Relaxed structures: amorphous B66Si19Al15 oxide

A learned potential made each cell by melting and quenching, and DFT then relaxed it at 0 K.

A cell of the glass, with its volume free (Al6B26O62Si7), relaxed in r2SCAN+rVV10:
101
Lattice="11.01 0 0 0 11.01 0 0 0 11.01" pbc="T T T"
O 9.736 10.569 0.03
O 1.075 6.934 0.13
O 3.293 7.874 0.127
Si 5.76 1.665 0.279
B 1.227 3.677 0.273
B 0.018 10.959 0.301
B 9.806 4.391 0.401
O 9.618 5.72 0.378
B 4.797 5.619 0.511
O 8.79 3.556 0.818
O 3.636 5.017 0.823
O 6.576 2.858 1.05
B 9.077 8.029 1.103
B 7.528 3.779 1.206
O 0.192 0.825 1.324
O 5.066 6.822 1.311
B 3.75 7.533 1.339
O 7.787 7.791 1.298
O 5.276 0.663 1.461
O 1.581 4.126 1.543
B 2.686 4.844 1.834
O 7.167 4.992 1.976
O 10.03 8.251 2.033
Al 6.619 6.999 2.255
O 3.16 7.634 2.529
O 2.115 10.704 2.633
Si 0.644 0.384 2.81
Si 5.454 0.414 3.03
O 2.889 5.351 3.086
O 6.863 10.638 3.3
B 6.993 4.847 3.363
O 6.151 8.36 3.441
O 10.575 10.37 3.434
B 3.336 6.585 3.48
Si 9.957 8.895 3.551
B 7.152 9.355 3.569
B 2.937 10.324 3.648
O 4.283 10.472 3.585
O 0.776 1.695 3.719
O 5.505 1.805 3.84
O 6.56 6.052 3.871
O 8.381 8.924 3.934
O 7.275 3.717 3.976
O 3.991 6.81 4.611
O 10.737 7.98 4.601
O 2.378 9.801 4.784
Si 6.499 2.585 4.858
Al 5.601 7.329 4.869
B 0.979 1.915 5.051
O 7.682 1.582 5.319
O 1.774 2.953 5.393
O 0.439 1.052 5.972
B 10.862 7.817 5.98
O 5.764 3.216 6.103
B 2.621 10.19 6.062
O 3.384 0.283 6.348
B 7.734 0.822 6.439
O 0.628 6.757 6.366
O 5.96 8.035 6.367
B 1.779 3.776 6.475
O 8.435 10.711 6.504
O 10.23 8.596 6.869
O 3.012 4.125 6.98
O 0.597 4.262 6.983
O 2.053 9.456 7.065
B 0.702 0.88 7.332
B 3.189 1.152 7.436
B 5.442 8.629 7.494
Al 9.662 10.059 7.493
O 6.993 1.184 7.598
Si 0.64 5.768 7.648
Al 5.718 2.522 7.686
O 1.885 1.365 7.868
O 4.168 8.249 7.929
O 4.22 1.745 8.031
O 10.821 0.202 8.065
B 3.141 4.976 8.05
O 6.08 9.573 8.201
O 2.095 5.766 8.404
Si 2.844 9.017 8.416
O 10.522 6.13 8.714
O 4.278 5.092 8.775
Al 6.992 10.848 8.833
O 6.199 3.65 8.919
O 8.631 9.89 9.071
O 1.828 8.118 9.282
B 5.387 4.594 9.387
O 3.112 10.31 9.376
O 6.543 0.788 10.207
B 9.3 9.588 10.231
Al 10.56 6.703 10.321
B 2.283 10.894 10.297
O 2.17 3.164 10.44
B 2.037 7.629 10.539
O 5.69 5.268 10.603
O 1.026 10.384 10.582
B 3.136 2.217 10.687
O 9.489 8.242 10.685
O 4.46 2.511 10.759
O 10.939 3.779 10.909
O 2.715 0.959 10.978

A cell of the glass, with its volume free (Al6B26O64Si8), relaxed in r2SCAN+rVV10:
104
Lattice="11.2265 0 0 0 11.2265 0 0 0 11.2265" pbc="T T T"
O 1.351 9.608 0.098
B 2.422 8.796 0.251
B 8.083 9.109 0.345
O 4.707 2.187 0.451
O 3.715 6.157 0.529
O 0.039 2.974 0.645
O 7.631 10.377 0.589
Si 10.463 1.627 0.67
O 5.37 9.644 0.731
B 0.452 10.455 0.658
B 6.343 10.602 0.973
O 2.243 4.311 1.162
B 8.086 6.845 1.226
B 4.795 1.245 1.434
B 3.401 5.144 1.364
O 8.031 8.214 1.392
O 3.223 8.865 1.361
O 6.005 0.562 1.543
B 4.546 9.016 1.617
O 11.071 10.131 1.872
O 3.721 0.973 2.193
O 10.206 1.118 2.206
O 7.861 6.098 2.339
O 3.914 4.88 2.577
B 10.3 11.043 2.58
O 9.735 4.698 2.791
O 5.122 8.59 2.802
Al 2.435 3.986 3.014
B 8.557 5.331 3.184
O 0.439 3.404 3.398
B 3.591 0.509 3.48
B 10.47 4.014 3.708
O 9.573 10.669 3.668
O 2.517 10.858 3.672
O 2.422 2.443 3.867
O 0.664 7.036 3.91
B 4.582 8.261 3.998
B 1.103 2.352 4.166
O 3.23 8.315 4.219
O 9.988 8.364 4.223
B 0.099 8.239 4.332
B 9.257 9.522 4.302
O 4.555 0.646 4.416
O 2.098 5.122 4.501
O 8.106 5.198 4.484
Si 2.424 9.638 4.711
B 1.269 6.245 4.796
O 0.876 9.215 4.895
O 10.09 4.012 5.031
O 0.484 1.573 5.063
O 5.403 7.958 5.065
O 8.115 9.499 5.053
B 8.892 4.608 5.425
B 7.483 10.511 5.718
O 6.09 10.117 5.932
Al 4.626 0.033 6.009
B 6.062 8.652 5.997
O 3.186 10.109 6.115
O 7.981 0.401 6.195
Si 2.096 4.886 6.243
O 1.133 6.245 6.164
Al 0.43 2.17 6.689
O 1.459 3.53 6.652
O 8.57 4.597 6.741
O 3.51 5.146 6.915
O 6.741 8.171 7.05
O 10.003 2.474 7.304
O 4.639 0.998 7.409
Al 9.085 0.847 7.462
O 3.318 7.697 7.47
O 10.493 11.05 7.456
Al 2.898 9.315 7.814
Si 9.504 3.955 7.918
Si 3.985 6.332 7.928
O 5.598 6.289 7.93
B 6.691 7.077 7.883
B 0.539 10.974 7.891
O 1.134 1.126 7.996
O 1.3 9.915 8.103
O 10.751 4.889 8.29
O 7.759 6.833 8.679
O 4.199 10.004 8.719
Si 4.36 0.366 8.875
O 8.166 1.142 8.859
B 1.924 1.689 9.112
O 8.696 3.682 9.268
B 11.001 5.707 9.405
O 3.529 5.921 9.433
O 2.983 0.966 9.502
O 10.248 6.86 9.514
O 1.555 2.849 9.617
O 5.509 0.792 9.927
Si 8.732 7.178 9.903
Si 8.146 2.301 9.952
O 0.691 5.396 10.322
O 8.556 8.747 10.342
O 6.694 2.744 10.519
O 2.683 7.885 10.474
B 3.28 6.648 10.551
B 5.635 1.932 10.683
Al 1.184 3.871 10.982
O 0.088 0.371 11.216
O 9.035 1.836 11.204
O 8.301 6.301 11.223

A cell of the glass, with its volume free (Al6B26O62Si7), relaxed in r2SCAN+rVV10:
101
Lattice="10.983 0 0 0 10.983 0 0 0 10.983" pbc="T T T"
O 6.119 1.473 0.19
O 9.245 1.295 0.338
B 9.802 2.567 0.401
B 5.576 2.822 0.363
O 6.59 3.804 0.417
O 9.811 9.902 0.393
B 9.076 10.969 0.539
O 6.868 8.061 0.6
O 9.91 6.404 0.809
O 7.654 10.738 0.961
B 6.924 1.026 1.142
O 10.889 2.836 1.126
Al 1.513 3.441 1.217
O 2.548 7.32 1.183
O 1.703 5.129 1.337
Si 7.048 9.254 1.6
B 2.564 6.063 1.747
O 5.162 2.846 2.007
O 2.785 2.706 2.147
B 9.458 6.073 2.059
O 5.67 9.899 2.128
O 7.2 1.706 2.3
O 8.23 5.528 2.264
B 6.47 2.841 2.574
O 3.494 5.794 2.746
O 8.115 8.751 2.666
B 4.512 9.441 2.727
B 3.937 2.843 2.802
O 3.46 10.32 2.769
B 7.082 5.2 2.879
O 6.119 6.128 3.093
O 10.303 6.194 3.118
O 4.477 8.196 3.245
O 6.932 3.869 3.305
Si 4.63 6.623 3.523
O 9.42 10.785 3.72
O 1.559 0.283 3.898
Si 8.961 9.251 3.941
B 2.749 10.551 3.923
O 4.186 2.901 4.127
B 10.634 7.014 4.136
O 10.274 8.347 4.118
B 9.287 0.886 4.55
O 8.031 1.299 4.887
O 10.414 1.476 5.046
O 4.487 6.357 5.111
O 3.237 10.11 5.1
O 0.357 6.521 5.186
O 7.95 9.129 5.192
Si 0.88 0.817 5.272
B 7.64 2.301 5.714
Al 4.772 3.118 5.712
O 1.838 1.835 6.023
B 5.381 6.036 6.092
O 6.294 2.301 6.216
O 8.351 3.343 6.202
O 5.657 4.664 6.248
O 0.739 10.458 6.323
B 7.897 9.781 6.405
Al 2.447 9.603 6.521
Si 0.663 7.164 6.652
O 2.051 7.951 6.674
O 9.064 10.434 6.834
O 6.02 6.887 6.88
O 3.628 3.01 6.991
O 10.454 8.224 7.021
B 2.369 2.566 7.053
O 6.777 9.733 7.131
Al 6.968 3.824 7.159
Si 10.469 9.811 7.336
O 0.673 5.926 7.691
Al 6.197 8.29 7.846
O 3.22 10.226 7.928
O 1.561 2.831 8.134
O 4.537 8.369 8.704
O 7.143 3.92 8.822
O 10.873 10.167 8.807
B 0.127 5.589 8.883
B 3.699 9.519 8.941
B 1.449 3.474 9.303
O 7.155 8.02 9.25
O 10.052 6.25 9.414
O 0.638 4.511 9.572
B 4.273 7.298 9.685
O 2.984 6.981 9.862
Si 7.691 4.206 10.293
O 5.354 6.799 10.306
B 6.559 7.554 10.343
O 3.454 9.738 10.255
Al 0.305 9.719 10.437
O 3.531 1.032 10.477
B 3.392 2.351 10.508
O 2.108 2.984 10.457
O 8.012 5.791 10.484
O 1.025 8.156 10.501
O 4.434 3.183 10.636
O 9.119 3.507 10.645
B 9.345 6.152 10.579
B 2.737 10.905 10.61
B 2.123 7.512 10.863
O 1.471 10.907 10.976

A cell of the glass, with its volume free (Al5B25O61Si8), relaxed in r2SCAN+rVV10:
99
Lattice="10.9187 0 0 0 10.9187 0 0 0 10.9187" pbc="T T T"
O 8.335 7.114 0
O 8.822 4.376 0.274
B 9.631 6.997 0.274
B 0.045 1.695 0.358
O 8.623 9.808 0.424
O 10.33 0.553 0.51
B 3.335 5.186 0.577
O 3.804 6.492 0.696
O 2.585 10.809 0.833
Si 2.665 1.475 0.896
O 5.575 2.43 0.879
O 1.211 8.893 0.945
O 1.144 2.082 1.021
B 2.454 9.498 1.083
B 9.601 4.866 1.332
O 10.098 6.116 1.256
O 3.536 8.737 1.441
O 2.72 4.577 1.598
B 3.451 7.391 1.631
O 3.617 1.883 2.125
B 4.991 2.046 2.068
O 9.873 3.951 2.298
O 2.9 6.984 2.9
O 5.757 1.833 3.127
Al 2.431 5.155 3.2
B 10.823 3.829 3.304
O 0.812 4.766 3.595
O 2.023 9.38 3.834
O 10.799 2.606 3.923
O 10.914 0.254 4.076
Si 2.933 8.074 4.239
O 3.621 4.743 4.35
B 10.472 1.478 4.537
O 4.422 8.379 4.622
Si 5.932 1.527 4.713
Si 0.899 10.052 4.8
O 5.75 10.897 5.004
O 7.296 2.257 5.071
O 2.049 7.2 5.319
B 4.349 5.038 5.412
O 0.017 8.82 5.425
O 4.729 2.353 5.511
O 5.538 5.553 5.603
O 9.707 1.509 5.719
Al 5.287 9.422 5.774
O 9.441 4.195 6.049
O 1.67 10.787 6.023
Si 0.751 7.617 6.243
Al 8.271 2.942 6.273
O 1.157 4.2 6.531
B 4.065 2.003 6.624
O 10.712 6.39 6.635
O 6.704 8.82 6.586
B 2.425 3.842 6.659
O 3.502 4.821 6.72
B 9.911 0.67 6.82
O 2.799 2.565 6.814
Si 10.618 4.795 6.905
O 4.087 9.546 7.052
O 9.04 10.578 7.073
Al 6.311 5.683 7.186
B 1.349 0.288 7.297
O 6.949 4.045 7.32
O 0.134 0.869 7.539
B 7.39 8.159 7.489
O 4.528 1.143 7.566
O 7.529 6.837 7.634
O 1.224 8.269 7.665
B 3.682 5.836 7.802
O 8.126 2.195 7.907
Si 3.799 10.691 8.112
B 7.104 3.027 8.247
O 4.906 6.1 8.164
O 2.5 6.367 8.178
O 2.214 0.133 8.317
B 8.876 10.112 8.345
O 10.393 4.325 8.509
B 1.921 7.54 8.584
O 8.109 8.964 8.578
O 6.272 2.926 9.33
O 1.51 3.498 9.401
B 0.183 3.575 9.369
O 9.492 10.761 9.358
O 4.297 10.331 9.594
O 1.946 7.925 9.881
B 2.723 3.384 10.061
B 5.542 10.151 10.121
O 6.326 0.37 10.306
O 3.415 4.545 10.278
O 3.17 2.152 10.422
O 10.358 2.757 10.378
Al 7.708 8.631 10.424
O 6.026 8.94 10.407
O 10.592 7.696 10.488
Si 6.495 1.931 10.591
B 0.917 8.169 10.749
B 9.42 10.663 10.735
B 8.962 3.101 10.826
O 8.113 2.095 10.902

A cell of the glass, with its volume free (Al6B26O62Si7), relaxed in r2SCAN+rVV10:
101
Lattice="11.3007 0 0 0 11.3007 0 0 0 11.3007" pbc="T T T"
O 6.677 1.538 0.041
Al 10.499 5.886 0.094
B 6.165 4.24 0.155
B 0.193 8.5 0.528
O 6.656 5.398 0.578
O 0.217 7.144 0.72
B 5.72 2.008 0.875
O 3.874 9.506 1.023
O 5.579 3.33 1.078
O 1.074 9.376 1.1
Al 7.942 6.342 1.186
Al 5.374 10.495 1.347
O 4.884 1.014 1.509
O 9.44 5.319 1.461
O 7.692 7.98 1.776
Al 2.4 9.948 1.987
O 11.298 4.108 2.06
O 2.283 4.542 2.161
O 2.895 0.233 2.538
B 10.309 4.954 2.451
B 3.881 1.154 2.573
B 1.212 3.862 2.657
O 3.254 6.599 2.71
O 5.827 10.135 2.919
B 3.157 5.242 2.958
B 7.374 7.612 3.046
O 7.388 6.223 3.213
O 2.596 8.771 3.383
O 4.103 2.122 3.46
B 3.427 7.588 3.62
O 1.301 3.015 3.72
O 10.233 5.509 3.685
O 3.788 4.686 4.008
B 6.427 9.656 4.029
O 7.075 8.458 4.077
B 1.372 8.677 4.143
O 0.661 9.854 4.107
O 6.199 3.732 4.188
Si 4.668 3.348 4.382
O 0.122 0.806 4.555
O 10.091 3.094 4.647
Al 6.94 5.256 4.66
O 1.113 7.522 4.717
O 4.193 7.636 4.698
Si 0.243 2.387 4.786
B 0.881 11.008 4.823
Si 9.845 4.665 5.012
O 6.406 10.392 5.198
O 4.112 10.935 5.514
O 8.418 4.969 5.561
O 5.801 6.105 5.625
B 4.621 6.67 5.664
O 1.778 11.034 5.83
O 4.254 2.921 5.878
B 5.439 11.016 5.89
O 11.167 5.078 6.029
Al 0.368 6.912 6.182
O 0.731 2.838 6.284
O 10.128 7.605 6.328
B 3.026 10.91 6.338
O 3.677 6.428 6.635
B 0.502 4.046 6.848
O 5.776 0.464 7.004
B 4.267 2.939 7.226
B 2.873 7.315 7.3
O 8.14 8.376 7.303
O 1.546 7.142 7.403
B 9.428 7.912 7.423
O 3.125 10.727 7.69
O 3.101 2.546 7.872
O 3.499 8.382 7.922
O 5.33 3.374 7.977
O 0.757 4.428 8.081
B 6.185 11.157 8.15
O 6.097 9.784 8.209
Si 7.13 8.591 8.544
B 3.302 9.625 8.453
O 10.01 7.778 8.688
O 6.348 7.17 8.76
O 6.599 0.631 9.195
B 3.006 2.623 9.239
B 5.265 3.335 9.348
O 4.398 6.077 9.643
Si 1.091 4.234 9.662
B 5.365 7.054 9.681
O 1.776 2.763 9.847
O 8.032 9.015 9.838
O 3.359 9.816 9.812
O 4.164 2.732 9.977
O 2.248 5.284 10.024
O 6.2 3.942 10.11
Si 9.398 8.212 10.14
B 3.142 6.256 10.197
B 6.497 0.41 10.543
O 11.074 4.565 10.479
O 5.263 8.062 10.626
O 9.023 6.803 10.916
O 2.8 7.42 10.856
Si 3.8 8.692 10.887
O 10.499 9.034 10.99
O 6.123 10.564 11.12

A cell of the glass, with its volume free (Al6B26O62Si7), relaxed in r2SCAN+rVV10:
101
Lattice="10.6778 0 0 0 10.6778 0 0 0 10.6778" pbc="T T T"
B 4.732 0.812 0.343
O 8.642 3.139 0.29
O 5.812 4.344 0.306
B 2.223 5.082 0.343
O 10.067 5.016 0.381
O 8.088 0.861 0.46
O 3.539 4.741 0.613
O 5.516 7.883 0.56
Si 2.043 1.438 0.696
O 5.072 10.215 0.687
B 8.866 4.394 0.771
B 8.628 10.318 0.809
O 3.677 1.469 0.86
B 8.549 2.013 1.044
O 1.491 10.6 0.983
B 0.138 5.86 1.276
O 1.478 5.642 1.37
O 7.978 5.023 1.567
O 1.482 2.393 1.842
Si 6.37 4.851 1.765
O 10.167 6.824 1.95
B 5.42 7.519 1.882
B 1.859 9.628 1.852
O 1.092 8.507 1.951
O 9.303 10.185 1.995
O 5.815 6.269 2.246
O 8.959 2.019 2.355
O 3.031 9.711 2.542
B 0.019 7.959 2.55
O 5.972 3.728 2.831
O 4.927 8.32 2.854
Si 9.264 0.631 3.194
B 3.753 8.834 3.303
Al 0.933 2.388 3.44
B 5.274 2.802 3.546
O 5.797 1.53 3.606
O 0.105 3.859 3.692
O 10.186 8.45 3.723
O 10.641 0.958 4.014
O 8.07 0.272 4.199
O 4.112 3.127 4.176
O 9.685 6.107 4.52
O 3.358 8.419 4.54
Si 6.618 0.728 4.741
O 2.093 2.012 4.804
O 7.754 7.951 4.774
Si 10.659 4.9 4.873
Si 9.357 7.646 4.878
B 3.256 2.72 5.181
O 5.782 10.126 5.198
O 1.515 5.366 5.26
O 1.644 9.917 5.291
B 2.303 8.772 5.356
Al 1.091 0.79 5.799
B 6.973 7.405 5.762
O 6.859 1.748 5.966
O 9.932 4.256 6.194
B 5.385 9.268 6.18
O 7.387 6.235 6.315
O 1.988 7.789 6.301
O 5.855 8 6.279
O 9.826 8.055 6.349
O 3.437 3.01 6.469
Si 2.138 6.163 6.535
O 0.05 2.018 6.676
B 10.355 3.289 7.009
O 3.506 5.64 7.118
O 4.445 9.711 7.077
O 6.025 4.546 7.244
B 6.785 1.907 7.303
Al 4.366 4.161 7.387
B 6.972 5.464 7.378
O 1.516 0.431 7.611
O 0.945 6.1 7.656
Al 0.118 7.697 7.708
O 5.526 2.112 7.846
O 7.897 1.911 8.083
B 1.747 9.927 8.333
O 10.586 3.531 8.365
B 4.217 9.508 8.409
O 0.785 9.022 8.543
B 8.551 0.816 8.629
Al 0.543 1.697 8.579
O 7.677 5.616 8.572
O 7.862 10.287 8.56
B 8.405 6.749 8.814
O 7.826 7.967 8.802
O 2.984 9.746 8.932
O 9.781 6.653 8.959
O 9.798 0.875 9.08
B 5.188 2.341 9.135
Al 0.211 5.162 9.053
O 4.409 3.534 9.284
O 5.2 9.09 9.258
B 8.07 9.196 9.344
O 1.754 4.982 9.791
O 1.637 1.887 9.904
O 5.515 1.468 10.092
B 4.538 4.236 10.551
B 5.244 9.079 10.628
O 8.454 9.24 10.67
